Relaxed structures: Fm-3m Co(111) on R-3c InF3(0001)

8 cells of Co(111) on 2 of InF3(0001), with [10-1] along [11-20]; the film is strained by +2.6% and +2.6% in the plane and −2.9% along its normal. The learned potential PET-MAD placed the film on the substrate, for up to three pairs of terminations. DFT then relaxed up to 6 Å on each side of the interface, with the rest of the substrate held and the rest of the film rigid, and the same atoms of each slab alone.

The interface (Co48F48In16), relaxed in r2SCAN+rVV10:
112
Lattice="-2.5413 4.4017 0 -7.6241 -4.4017 0 0 0 43.2" pbc="T T F"
F -7.574 -0.059 6.878
F -2.084 1.088 6.979
F -2.796 3.577 6.984
F -6.876 -2.542 7.137
F -5.333 1.786 7.117
F -4.351 -0.766 7.293
In -8.661 -1.655 7.73
In -2.245 -0.776 7.827
In -4.901 -2.673 7.884
F -8.604 -0.086 9.23
F -5.869 -1.537 9.418
F -0.878 1.467 9.389
F -3.448 3.019 9.377
F -3.274 -0.027 9.524
F -6.116 1.396 9.495
In -5.061 -0.015 10.602
In -0.014 0.021 10.647
F -6.756 -2.97 11.85
F -4.277 -1.467 11.85
F -6.756 0.036 11.85
F -1.673 0.036 11.85
F -4.215 1.431 11.85
F -1.736 2.934 11.85
In -5.083 -2.934 13.085
In -2.541 1.467 13.085
F -5.951 -1.503 14.32
F -8.43 0 14.32
F -3.347 0 14.32
F -5.951 1.503 14.32
F -0.868 1.503 14.32
F -3.409 2.898 14.32
In -7.624 -1.467 15.555
In -2.541 -1.467 15.555
F -6.819 -2.934 16.79
F -9.297 -1.431 16.79
F -4.215 -1.431 16.79
F -6.756 -0.036 16.79
F -1.673 -0.036 16.79
F -4.277 1.467 16.79
In -5.083 0 18.025
In 0 0 18.025
F -5.888 -1.467 19.26
F -8.492 0.036 19.26
F -3.409 0.036 19.26
F -5.951 1.431 19.26
F -0.868 1.431 19.26
F -3.347 2.934 19.26
In -2.53 1.448 20.436
In -5.087 -2.907 20.528
F -6.941 -2.828 21.51
F -1.481 0.038 21.544
F -4.281 1.415 21.521
F -3.994 -1.471 21.558
F -7.189 -0.036 21.844
F -2.001 2.733 22.013
In -4.763 2.978 22.763
In -7.81 -1.677 23.009
F -5.805 -1.677 23.546
F -3.182 0.232 23.592
F -5.891 1.55 23.77
F -8.132 -3.085 24.499
F -8.364 -0.385 24.546
F -3.567 2.977 24.462
In -4.963 -0.127 24.592
Co -3.81 3.429 26.428
Co -7.648 -3.033 26.453
Co -8.759 -0.804 26.474
Co -2.543 1.277 26.614
Co -7.54 1.376 26.632
Co -6.264 -0.874 26.725
Co -3.749 -0.886 26.73
Co -5.055 1.335 26.743
Co -1.208 0.593 28.437
Co -2.51 2.818 28.434
Co -7.621 -1.629 28.488
Co -8.862 0.586 28.452
Co -5.043 -1.621 28.603
Co -6.327 0.608 28.599
Co -3.754 0.597 28.605
Co -4.996 2.819 28.568
Co -6.33 -2.348 30.537
Co -7.605 -0.148 30.531
Co -3.753 2.073 30.548
Co -1.243 2.052 30.502
Co -2.504 4.259 30.5
Co -5.041 -0.134 30.565
Co -2.484 -0.134 30.554
Co -6.296 2.073 30.567
Co -7.581 -3.072 32.533
Co -8.852 -0.872 32.533
Co -6.31 -0.872 32.533
Co -3.769 -0.872 32.533
Co -7.581 1.329 32.533
Co -5.04 1.329 32.533
Co -2.498 1.329 32.533
Co -3.769 3.53 32.533
Co -7.581 -1.605 34.497
Co -5.04 -1.605 34.497
Co -8.852 0.596 34.497
Co -6.31 0.596 34.497
Co -3.769 0.596 34.497
Co -1.228 0.596 34.497
Co -5.04 2.796 34.497
Co -2.498 2.796 34.497
Co -6.31 -2.339 36.461
Co -7.581 -0.138 36.461
Co -5.04 -0.138 36.461
Co -2.498 -0.138 36.461
Co -6.31 2.063 36.461
Co -3.769 2.063 36.461
Co -1.228 2.063 36.461
Co -2.498 4.264 36.461

The strained slab of Fm-3m Co(111) alone (Co48), relaxed in r2SCAN+rVV10:
48
Lattice="-2.5413 4.4017 0 -7.6241 -4.4017 0 0 0 23.04" pbc="T T F"
Co -7.566 -3.062 6.591
Co -8.836 -0.861 6.591
Co -6.295 -0.861 6.591
Co -3.754 -0.861 6.591
Co -7.566 1.34 6.591
Co -5.024 1.34 6.591
Co -2.483 1.34 6.591
Co -3.754 3.541 6.591
Co -7.57 -1.597 8.494
Co -5.029 -1.597 8.494
Co -8.841 0.604 8.494
Co -6.3 0.604 8.494
Co -3.758 0.604 8.494
Co -1.217 0.604 8.494
Co -5.029 2.804 8.494
Co -2.488 2.804 8.494
Co -6.302 -2.332 10.509
Co -7.573 -0.131 10.509
Co -5.031 -0.131 10.509
Co -2.49 -0.131 10.509
Co -6.302 2.07 10.509
Co -3.761 2.07 10.509
Co -1.219 2.07 10.509
Co -2.49 4.27 10.509
Co -7.572 -3.066 12.502
Co -8.843 -0.865 12.502
Co -6.301 -0.865 12.502
Co -3.76 -0.865 12.502
Co -7.572 1.336 12.502
Co -5.031 1.336 12.502
Co -2.489 1.336 12.502
Co -3.76 3.537 12.502
Co -7.572 -1.598 14.466
Co -5.031 -1.598 14.466
Co -8.843 0.602 14.466
Co -6.301 0.602 14.466
Co -3.76 0.602 14.466
Co -1.219 0.603 14.466
Co -5.031 2.803 14.466
Co -2.489 2.803 14.466
Co -6.301 -2.332 16.429
Co -7.572 -0.131 16.429
Co -5.031 -0.131 16.429
Co -2.489 -0.131 16.429
Co -6.301 2.07 16.429
Co -3.76 2.07 16.429
Co -1.219 2.07 16.429
Co -2.489 4.271 16.429
